Relaxed structures: R-3m KPrTe2(10-14) on F-43m InP(110)

3 cells of KPrTe2(10-14) on 6 of InP(110), with [20-2-1] along [1-1-1]; the film is strained by +4.9% and +3.9% in the plane and −1.4% along its normal. The learned potential PET-MAD placed the film on the substrate, for up to three pairs of terminations. DFT then relaxed up to 6 Å on each side of the interface, with the rest of the substrate held and the rest of the film rigid, and the same atoms of each slab alone.

The interface (66 In, 21 K, 66 P, 21 Pr and 42 Te atoms), relaxed in r2SCAN+rVV10:
216
Lattice="8.3241 5.886 0 -8.3241 11.772 0 0 0 57.6" pbc="T T F"
P -2.083 4.235 6.824
P 2.079 4.235 6.824
P -6.245 10.121 6.824
P -2.083 10.121 6.824
P 2.079 10.121 6.824
P -2.083 16.007 6.824
In -0.003 5.468 7.485
In 4.159 5.468 7.485
In -4.165 11.354 7.485
In -0.003 11.354 7.485
In 4.16 11.354 7.485
In -0.003 17.24 7.485
In 2.084 2.93 9.044
In -2.079 8.816 9.044
In 2.084 8.816 9.044
In 6.246 8.816 9.044
In -2.079 14.702 9.044
In 2.084 14.702 9.044
P 0.002 1.466 9.144
P -4.16 7.352 9.144
P 0.002 7.352 9.144
P 4.164 7.352 9.144
P -4.16 13.238 9.144
P 0.002 13.238 9.144
P -2.08 4.383 11.178
P 2.082 4.383 11.178
In 0.002 5.865 11.238
In 4.164 5.865 11.238
P -6.242 10.269 11.178
P -2.08 10.269 11.178
P 2.082 10.269 11.178
In -4.16 11.752 11.238
In 0.002 11.752 11.238
In 4.164 11.752 11.238
P -2.08 16.155 11.178
In 0.002 17.638 11.238
P 0 1.472 13.284
In -2.081 2.943 13.284
In 2.081 2.943 13.284
P -4.162 7.358 13.284
P 0 7.358 13.284
P 4.162 7.358 13.284
In -6.243 8.829 13.284
In -2.081 8.829 13.284
In 2.081 8.829 13.284
P -4.162 13.244 13.284
P 0 13.244 13.284
In -2.081 14.715 13.284
In 0 0 15.365
P -2.081 4.415 15.365
P 2.081 4.415 15.365
P 6.243 4.414 15.365
In -4.162 5.886 15.365
In 0 5.886 15.365
In 4.162 5.886 15.365
P -6.243 10.301 15.365
P -2.081 10.301 15.365
P 2.081 10.301 15.365
In -4.162 11.772 15.365
In 0 11.772 15.365
P 0 1.472 17.446
In -2.081 2.943 17.446
In 2.081 2.943 17.446
P -4.162 7.358 17.446
P 0 7.358 17.446
P 4.162 7.358 17.446
In -6.243 8.829 17.446
In -2.081 8.829 17.446
In 2.081 8.829 17.446
P -4.162 13.244 17.446
P 0 13.244 17.446
In -2.081 14.715 17.446
In 0 0 19.527
P -2.081 4.415 19.527
P 2.081 4.415 19.527
P 6.243 4.414 19.527
In -4.162 5.886 19.527
In 0 5.886 19.527
In 4.162 5.886 19.527
P -6.243 10.301 19.527
P -2.081 10.301 19.527
P 2.081 10.301 19.527
In -4.162 11.772 19.527
In 0 11.772 19.527
P 0 1.472 21.608
In -2.081 2.943 21.608
In 2.081 2.943 21.608
P -4.162 7.358 21.608
P 0 7.358 21.608
P 4.162 7.358 21.608
In -6.243 8.829 21.608
In -2.081 8.829 21.608
In 2.081 8.829 21.608
P -4.162 13.244 21.608
P 0 13.244 21.608
In -2.081 14.715 21.608
In 4.136 5.864 23.624
P -2.079 4.422 23.69
P 2.05 4.394 23.717
P 6.222 4.413 23.7
In -0.017 5.916 23.731
In 8.312 5.889 23.686
P -6.253 10.299 23.676
P 2.031 10.317 23.674
In -4.146 11.717 23.661
In -0.055 11.775 23.684
In 4.141 11.759 23.675
P -2.086 10.221 23.759
P 4.083 7.578 25.542
P -0.042 13.262 25.723
P -0.009 1.468 25.825
In 2.138 2.905 25.813
In -2.054 3 25.816
P -4.209 7.309 25.805
In 1.895 8.915 25.803
P -4.175 13.152 25.76
In -2.152 14.674 25.777
In 2.039 14.704 25.754
P -0.043 7.284 25.916
In -2.118 8.778 25.923
In 4.076 5.73 27.124
In 4.104 11.279 27.457
In -0.105 17.173 27.457
In -4.368 11.694 27.843
P 5.987 4.348 27.925
In 0.067 5.613 27.892
P -2.077 10.488 27.858
P 2.236 4.263 27.974
P -6.324 10.079 27.96
P 1.909 10.216 27.961
P -2.067 4.214 28.058
In 0.083 12.162 28.061
Te -1.771 9.438 30.134
Te -4.474 13.079 30.41
K -0.255 2.151 30.515
Pr 4.137 4.583 30.508
Te 0.687 5.869 30.737
Pr 1.569 8.921 30.665
Te 4.519 7.792 30.767
K -2.852 5.633 30.886
K -5.658 9.609 30.944
Pr -1.267 12.797 30.893
Te 1.981 12.107 31.084
Te -0.941 15.93 31.054
Te 4.029 4.679 33.797
Te 1.316 8.743 33.884
Pr 4.503 7.948 34.044
K -2.424 8.979 34.05
Te -1.438 12.573 34.014
K -5.221 12.888 34.01
K 0.354 5.095 34.1
Pr 1.755 11.944 34.148
Pr -1.071 15.889 34.147
Te -0.624 1.47 34.156
Te -3.33 5.31 34.227
Te -6.143 9.335 34.264
Te 4.537 8.025 37.294
Te 1.762 11.949 37.294
Te -1.013 15.873 37.294
Pr -0.545 1.465 37.401
K 3.621 4.402 37.401
Pr -3.32 5.389 37.401
K 0.847 8.326 37.401
Pr -6.095 9.313 37.401
K -1.928 12.25 37.401
Te -0.079 4.708 37.509
Te -2.853 8.632 37.509
Te -5.628 12.556 37.509
Te -0.514 1.511 40.593
Te -3.289 5.435 40.593
Te -6.064 9.359 40.593
Pr -0.047 4.76 40.7
K 4.12 7.697 40.7
Pr -2.822 8.684 40.7
K 1.345 11.621 40.7
Pr -5.596 12.608 40.7
K -1.43 15.545 40.7
Te 3.194 4.08 40.808
Te 0.42 8.004 40.808
Te -2.355 11.928 40.808
Te -0.016 4.806 43.892
Te -2.791 8.73 43.892
Te -5.566 12.654 43.892
Pr 3.226 4.132 43.999
K 7.392 7.068 43.999
Pr 0.451 8.056 43.999
K 4.618 10.992 43.999
Pr -2.323 11.98 43.999
K 1.843 14.916 43.999
Te 3.693 7.375 44.107
Te 0.918 11.299 44.107
Te -1.857 15.223 44.107
Te 3.313 4.177 47.239
Te 0.539 8.101 47.239
Te -2.236 12.025 47.239
K -0.383 4.504 47.349
K -3.158 8.428 47.349
K -5.932 12.352 47.349
Te 6.998 6.777 47.354
Pr 3.751 7.429 47.354
Te 4.224 10.701 47.354
Pr 0.976 11.353 47.354
Te 1.449 14.625 47.354
Pr -1.798 15.277 47.354
Pr 7.182 6.907 50.454
Pr 4.407 10.831 50.454
Pr 1.633 14.755 50.454
Te 3.937 7.56 50.554
Te 1.163 11.484 50.554
Te -1.612 15.408 50.554
K 2.898 3.876 50.688
K 0.123 7.8 50.688
K -2.651 11.724 50.688
Te -0.823 4.191 50.801
Te -3.598 8.115 50.801
Te -6.372 12.039 50.801

The strained slab of R-3m KPrTe2(10-14) alone (21 K, 21 Pr and 42 Te atoms), relaxed in r2SCAN+rVV10:
84
Lattice="8.3241 5.886 0 -8.3241 11.772 0 0 0 33.6" pbc="T T F"
Te 0.764 5.472 6.734
Te -2.011 9.396 6.734
Te -4.785 13.321 6.734
K -0.21 1.84 6.793
K -2.985 5.765 6.793
K -5.76 9.695 6.793
Te 4.295 7.969 6.978
Te 1.521 11.893 6.978
Te -1.254 15.817 6.978
Pr 3.844 4.708 7.129
Pr 1.069 8.632 7.129
Pr -1.704 12.556 7.129
Te 4.034 4.841 10.178
K 0.285 5.128 10.161
Pr 4.501 8.113 10.163
Te 1.259 8.766 10.178
K -2.492 9.05 10.159
Pr 1.726 12.037 10.163
Te -1.515 12.689 10.178
K -5.268 12.972 10.159
Pr -1.05 15.961 10.163
Te -0.642 1.533 10.277
Te -3.417 5.457 10.277
Te -6.192 9.381 10.277
Te 4.524 8.144 13.392
Te 1.749 12.068 13.392
Te -1.025 15.992 13.392
Pr -0.558 1.584 13.499
K 3.609 4.52 13.498
Pr -3.333 5.508 13.499
K 0.834 8.444 13.498
Pr -6.107 9.432 13.499
K -1.941 12.368 13.498
Te -0.091 4.827 13.606
Te -2.866 8.751 13.606
Te -5.641 12.675 13.606
Te -0.527 1.629 16.691
Te -3.302 5.553 16.691
Te -6.076 9.477 16.691
Pr -0.06 4.879 16.798
K 4.107 7.816 16.797
Pr -2.834 8.803 16.798
K 1.332 11.74 16.797
Pr -5.609 12.727 16.798
K -1.442 15.664 16.797
Te 3.182 4.198 16.905
Te 0.407 8.122 16.905
Te -2.368 12.046 16.905
Te -0.029 4.925 19.99
Te -2.803 8.849 19.99
Te -5.578 12.773 19.99
Pr 3.213 4.251 20.097
K 7.38 7.187 20.096
Pr 0.439 8.175 20.097
K 4.605 11.111 20.096
Pr -2.336 12.099 20.097
K 1.831 15.035 20.096
Te 3.68 7.494 20.204
Te 0.905 11.418 20.204
Te -1.869 15.342 20.204
Te 3.301 4.296 23.336
Te 0.526 8.22 23.336
Te -2.249 12.144 23.336
K -0.396 4.623 23.447
K -3.17 8.547 23.447
K -5.945 12.471 23.447
Te 6.986 6.896 23.451
Pr 3.738 7.548 23.451
Te 4.211 10.82 23.451
Pr 0.964 11.472 23.451
Te 1.436 14.744 23.451
Pr -1.811 15.396 23.451
Pr 7.17 7.026 26.551
Pr 4.395 10.95 26.551
Pr 1.62 14.874 26.551
Te 3.925 7.679 26.652
Te 1.15 11.603 26.652
Te -1.625 15.527 26.652
K 2.885 3.995 26.785
K 0.111 7.919 26.785
K -2.664 11.843 26.785
Te -0.836 4.31 26.898
Te -3.61 8.234 26.898
Te -6.385 12.158 26.898
